Relaxed crystal structures

LiAgF6 (R-3), relaxed in LDA:
{"group": "R-3", "cell": {"a": 4.766, "c": 13.181}, "sites": [["Ag", "3a", 0, 0, 0], ["Li", "3b", 0, 0, 0.5], ["F", "18f", 0.3192, 0.3217, 0.0828]]}

AgF2 (C2/m), no spin, relaxed in r2SCAN:
{"group": "C2/m", "cell": {"a": 7.152, "b": 6.93, "c": 3.651, "beta": 93.24}, "sites": [["Ag", "2a", 0, 0, 0], ["Ag", "2d", 0, 0.5, 0.5], ["F", "4g", 0, 0.2899, 0], ["F", "4i", 0.1981, 0, 0.411]]}
